Relaxed surfaces of Cd6PtO8 (Fm-3m)

Miller indices refer to the conventional cell with roughly a = 9.3 Å. A slab's termination, or an adsorbate's site, needn't be the most stable one. Unless it was free, the lattice is the bulk crystal's, which may come from another functional.

A (100) slab (18 Cd, 24 O and 3 Pt atoms), relaxed in r2SCAN with the first 15 atoms held:
45
Lattice="6.6009 0 0 0 6.6009 0 0 0 26.3497" pbc="T T F"
O 3.3 3.3 11.858
O 3.3 0 12.158
Cd 1.65 1.65 12.158
Cd 4.951 1.65 12.158
O 0 3.3 12.158
Cd 1.65 4.951 12.158
Cd 4.951 4.951 12.158
O 0 0 12.459
Pt 0 0 14.492
Cd 3.3 0 14.492
O 1.437 1.437 14.492
O 5.163 1.437 14.492
Cd 0 3.3 14.492
O 1.437 5.163 14.492
O 5.163 5.163 14.492
O 0 0 7.265
O 3.3 0 7.508
Cd 1.592 1.592 7.55
Cd 5.008 1.592 7.55
O 0 3.3 7.508
Cd 1.592 5.008 7.55
Cd 5.008 5.008 7.55
O 3.3 3.3 7.762
Cd 3.3 0 9.829
O 1.865 1.865 9.838
O 4.736 1.865 9.838
Cd 0 3.3 9.829
Pt 3.3 3.3 9.819
O 1.865 4.736 9.838
O 4.736 4.736 9.838
O 0 0 16.517
O 3.3 0 16.814
Cd 1.621 1.621 16.842
Cd 4.98 1.621 16.842
O 0 3.3 16.814
Cd 1.621 4.98 16.842
Cd 4.98 4.98 16.842
O 3.3 3.3 17.134
O 1.877 1.877 19.114
O 4.724 1.877 19.114
Pt 3.3 3.3 19.065
O 1.877 4.724 19.114
O 4.724 4.724 19.114
Cd 3.3 0 19.184
Cd 0 3.3 19.184

A (110) slab (24 Cd, 32 O and 4 Pt atoms), relaxed in r2SCAN:
60
Lattice="6.6009 0 0 0 9.3351 0 0 0 27.5818" pbc="T T F"
O 0 1.122 7.107
Cd 1.595 2.451 7.274
Cd 5.006 2.451 7.274
O 1.864 4.519 7.441
O 4.737 4.519 7.441
Cd 0 5.141 8.399
O 3.3 2.513 8.745
Pt 3.3 4.59 8.839
Cd 0 9.201 8.809
O 3.3 6.551 9.055
O 0 7.145 9.068
O 1.831 4.577 10.249
O 4.769 4.577 10.249
Cd 1.673 6.992 10.464
Cd 4.928 6.992 10.464
Cd 1.658 2.424 10.562
Cd 4.943 2.424 10.562
O 1.419 0.192 10.658
O 5.182 0.192 10.658
Cd 3.3 0.047 12.123
Pt 0 0.106 12.114
O 0 2.126 12.139
Cd 3.3 4.74 12.125
O 0 7.406 12.12
O 3.3 2.381 12.177
O 3.3 7.079 12.175
O 1.424 0.067 13.561
O 5.177 0.067 13.561
Cd 1.67 2.395 13.828
Cd 4.931 2.395 13.828
Cd 1.63 7.062 13.754
Cd 4.971 7.062 13.754
O 1.876 4.734 14.021
O 4.724 4.734 14.021
O 0 2.411 15.407
O 3.3 6.794 15.442
O 0 7.049 15.405
Cd 0 0.072 15.457
O 3.3 2.739 15.462
Cd 0 4.714 15.459
Pt 3.3 4.773 15.468
O 1.882 4.86 16.924
O 4.719 4.86 16.924
Cd 1.642 7.092 17.019
Cd 4.958 7.092 17.019
Cd 1.627 2.324 17.118
Cd 4.974 2.324 17.118
O 1.469 9.245 17.333
O 5.132 9.245 17.333
O 0 1.884 18.527
O 3.3 2.477 18.514
Pt 0 9.257 18.742
Cd 3.3 4.533 18.773
O 0 7.18 18.837
Cd 3.3 0.473 19.182
O 1.437 9.187 20.14
O 5.164 9.187 20.14
Cd 1.705 7.119 20.308
Cd 4.895 7.119 20.308
O 3.3 5.79 20.474

A (311) slab (24 Cd, 32 O and 4 Pt atoms), relaxed in r2SCAN with the first 26 atoms held:
60
Lattice="6.6009 0 0 -3.3004 10.9463 0 0 0 26.9551" pbc="T T F"
O -1.863 6.276 11.321
O 1.863 6.276 11.321
O 3.3 0.995 11.412
O 0 0.867 11.684
Cd 1.65 2.488 12.116
Cd 4.951 2.488 12.116
Cd 3.3 7.961 12.116
O 3.3 4.109 12.547
O 0 3.98 12.819
O -1.863 9.646 12.91
O 1.863 9.646 12.91
Pt 0 0 13.523
Cd 3.3 0 13.523
Cd -1.65 5.473 13.523
Cd 1.65 5.473 13.523
O 1.437 1.3 14.136
O 5.163 1.3 14.136
O 3.3 6.966 14.227
O 0 6.838 14.499
Cd 0 2.985 14.93
Cd -1.65 8.459 14.93
Cd 1.65 8.459 14.93
O 3.3 10.079 15.362
O 0 9.951 15.634
O 1.437 4.67 15.725
O 5.163 4.67 15.725
O 3.3 3.218 7.503
Cd 1.708 4.554 7.987
Cd 4.892 4.555 7.987
O 0 5.792 8.457
O 3.3 6.037 8.919
Cd 3.301 2.11 9.379
Cd -1.597 7.548 9.39
Cd 1.598 7.548 9.39
O 0 9.045 9.741
O 3.3 8.993 10.011
O 1.829 3.701 10.157
O 4.772 3.702 10.157
Pt 3.3 5.008 10.731
Cd 0 5.002 10.755
Cd -1.626 10.352 10.755
Cd 1.626 10.353 10.755
Pt 0 5.952 16.334
Cd 1.633 0.447 16.355
Cd 4.969 0.447 16.355
Cd 3.3 6.064 16.416
O 0 1.919 16.939
O -1.429 7.26 16.881
O 1.429 7.26 16.881
O 3.301 1.952 17.314
Cd 0 8.827 17.8
Cd 1.54 3.482 17.877
Cd 5.061 3.482 17.877
O 0 5.015 18.066
O -1.409 10.526 18.464
O 1.409 10.526 18.465
Pt 3.301 0.931 18.965
Cd 0 0.767 19.142
O 1.808 2.066 19.529
O 4.793 2.066 19.529

A (111) slab (12 Cd, 16 O and 2 Pt atoms), relaxed in r2SCAN with the first 11 atoms held:
30
Lattice="6.6009 0 0 -3.3004 5.7165 0 0 0 24.9855" pbc="T T F"
Cd 3.3 0 11.058
Cd -1.65 2.858 11.058
Cd 1.65 2.858 11.058
O 0 3.811 12.406
O 1.863 1.076 12.58
O 4.738 1.076 12.58
O 3.3 3.565 12.58
Cd 0 1.906 13.753
Pt 3.3 1.906 13.753
Cd -1.65 4.764 13.753
Cd 1.65 4.764 13.753
O -1.453 2.972 7.466
O 1.453 2.972 7.466
O 0 5.489 7.466
Cd 1.672 0.966 8.34
Cd 4.929 0.966 8.34
Cd 3.3 3.785 8.34
Pt 0 3.811 8.46
O 0 2.09 9.599
O -1.49 4.672 9.599
O 1.49 4.672 9.599
O 3.3 1.906 9.86
O 3.3 0.208 14.906
O 1.83 2.754 14.906
O 4.771 2.754 14.906
O 0 0 15.673
Cd 1.736 1.002 16.485
Cd 4.865 1.002 16.485
Cd 3.3 3.712 16.485
O 3.3 1.906 17.597
